Relaxed surfaces of Ba8W3Re2O24 (R-3m)

Miller indices refer to the conventional cell with roughly a = 5.8 Å, c = 58.3 Å. A slab's termination, or an adsorbate's site, needn't be the most stable one. Unless it was free, the lattice is the bulk crystal's, which may come from another functional.

A (01-12) slab (24 Ba, 72 O, 6 Re and 9 W atoms), relaxed in r2SCAN with the first 41 atoms held:
111
Lattice="5.7424 0 0 0 19.3466 0 0 0 30.134" pbc="T T F"
Ba 0 4.751 12.369
O 2.871 4.929 12.435
Ba 2.871 16.899 12.799
O 0 16.843 12.863
Ba 0 9.231 13.148
O 1.368 13.91 13.161
O 4.375 13.91 13.161
O 2.871 9.485 13.317
Ba 2.871 1.488 13.484
O 1.542 6.848 13.637
O 4.201 6.848 13.637
O 0 2.433 13.728
W 0 12.991 13.802
O 1.373 18.848 14.016
O 4.369 18.848 14.016
Re 2.871 5.76 14.227
O 1.466 11.426 14.389
O 4.277 11.426 14.389
W 0 17.642 14.611
O 1.466 4.512 14.834
O 4.277 4.512 14.834
Re 2.871 10.178 14.996
O 1.373 16.436 15.206
O 4.369 16.436 15.206
W 0 2.947 15.42
O 0 13.504 15.495
O 1.542 9.09 15.585
O 4.201 9.09 15.585
Ba 2.871 14.45 15.739
O 2.871 6.453 15.906
O 1.368 2.027 16.062
O 4.375 2.027 16.062
Ba 0 6.707 16.074
O 0 18.441 16.36
Ba 2.871 18.385 16.423
O 2.871 11.009 16.788
Ba 0 11.187 16.854
Ba 2.871 3.899 17.268
O 0 4.077 17.334
Ba 0 16.047 17.699
O 2.871 15.991 17.763
O 2.708 12.917 7.406
O 2.829 17.586 7.944
Ba 5.675 17.552 8.032
O 5.694 5.428 8.131
Ba 2.953 10.304 8.187
O 4.928 14.758 8.175
O 2.54 3.331 8.326
O 4.469 7.842 8.358
O 1.483 7.882 8.364
Ba 5.655 2.256 8.472
O 0.025 10.461 8.456
W 3.591 13.743 8.709
O 4.272 0.304 8.949
Re 0.112 6.956 8.891
O 1.399 0.295 8.999
W 2.841 18.517 9.535
O 4.247 12.302 9.637
O 2.072 5.651 9.855
O 1.12 12.36 9.931
W 2.643 3.927 9.967
O 2.69 14.585 9.968
Re 0.102 10.938 10.16
O 4.252 17.299 10.241
O 1.48 17.314 10.293
O 4.359 3.64 10.413
O 5.616 6.985 10.656
O 1.361 9.785 10.693
O 4.346 9.969 10.676
O 1.428 2.968 10.852
Ba 0.131 15.307 10.903
O 2.902 0.023 11.338
Ba 2.942 7.589 11.265
Ba 5.74 19.188 11.485
Ba 2.888 12.044 11.997
O 5.688 11.688 12.098
Ba 2.889 8.382 17.994
O 1.486 12.962 18.114
O 4.24 13.066 18.118
Ba 0.005 0.678 18.345
O 5.711 8.626 18.3
O 1.336 5.985 18.578
O 4.403 5.976 18.574
O 2.875 1.614 18.724
W 2.914 12.05 18.714
O 1.499 17.984 18.98
O 4.255 17.982 18.978
Re 0.002 4.843 19.133
O 1.423 10.481 19.247
O 4.12 10.515 19.164
O 1.327 3.583 19.644
O 4.42 3.579 19.646
W 2.883 16.738 19.625
Re 0.049 9.256 19.999
O 1.435 15.566 20.115
O 4.319 15.559 20.109
Ba 0.04 13.588 20.364
W 2.877 1.993 20.481
O 2.858 12.534 20.46
O 4.38 8.291 20.601
O 1.354 8.251 20.683
Ba 2.88 5.797 20.768
O 5.74 5.466 20.872
O 1.452 1.11 21.084
O 4.3 1.108 21.084
Ba 0.013 17.674 21.115
O 5.663 10.502 21.346
O 2.879 17.498 21.302
Ba 2.925 10.28 21.547
O 2.874 3.397 21.8
Ba 0.006 3.027 21.998

A (0001) slab (8 Ba, 24 O, 2 Re and 3 W atoms), relaxed in r2SCAN:
37
Lattice="5.7424 0 0 -2.8712 4.973 0 0 0 32.8746" pbc="T T F"
Ba 0 0 8.078
O -1.321 2.553 8.169
O 1.321 2.553 8.169
O 0 4.841 8.169
Re 0 3.315 9.12
O 0 1.672 10.272
O -1.423 4.137 10.272
O 1.423 4.137 10.272
Ba 2.871 1.658 10.461
W 0 0 11.731
O 1.37 0.791 12.524
O 4.372 0.791 12.524
O 2.871 3.391 12.524
Ba 0 3.315 13.478
O 0 1.586 15.352
Ba 2.871 1.658 15.386
O -1.498 4.18 15.352
O 1.498 4.18 15.352
W 0 0 16.437
O 1.373 0.793 17.523
O 4.369 0.793 17.523
Ba 0 3.315 17.489
O 2.871 3.387 17.523
Ba 2.871 1.658 19.397
O 0 1.582 20.351
O -1.501 4.182 20.351
O 1.501 4.182 20.351
W 0 0 21.144
Ba 0 3.315 22.414
O 1.448 0.836 22.603
O 4.295 0.836 22.603
O 2.871 3.301 22.603
Re 2.871 1.658 23.755
O 2.871 0.132 24.705
O 1.55 2.42 24.705
O 4.192 2.42 24.705
Ba 0 0 24.797
